Relaxed crystal structures

Y2TcOs3 (P63/mmc), relaxed in r2SCAN:
{"group": "P6_3/mmc", "cell": {"a": 5.366, "c": 8.652}, "sites": [["Y", "4f", "1/3", "2/3", 0.0662], ["Tc", "2a", 0, 0, 0], ["Os", "6h", 0.8275, 0.655, 0.25]]}

Tc2Be3B (P63/mmc), relaxed in r2SCAN:
{"group": "P6_3/mmc", "cell": {"a": 4.278, "c": 6.966}, "sites": [["Tc", "4f", "1/3", "2/3", 0.0607], ["B", "2a", 0, 0, 0], ["Be", "6h", 0.8348, 0.6696, 0.25]]}

Tc2FeBe3 (P63/mmc), relaxed in r2SCAN:
{"group": "P6_3/mmc", "cell": {"a": 4.427, "c": 7.273}, "sites": [["Tc", "4f", "1/3", "2/3", 0.0729], ["Fe", "2a", 0, 0, 0], ["Be", "6h", 0.8304, 0.6608, 0.25]]}

W2TcBe3 (P63/mmc), relaxed in r2SCAN:
{"group": "P6_3/mmc", "cell": {"a": 4.588, "c": 7.748}, "sites": [["W", "4f", "1/3", "2/3", 0.0735], ["Tc", "2a", 0, 0, 0], ["Be", "6h", 0.83, 0.66, 0.25]]}

LuTc2 (P63/mmc), relaxed in r2SCAN:
{"group": "P6_3/mmc", "cell": {"a": 5.285, "c": 8.739}, "sites": [["Lu", "4f", "1/3", "2/3", 0.0628], ["Tc", "2a", 0, 0, 0], ["Tc", "6h", 0.8283, 0.6566, 0.25]]}
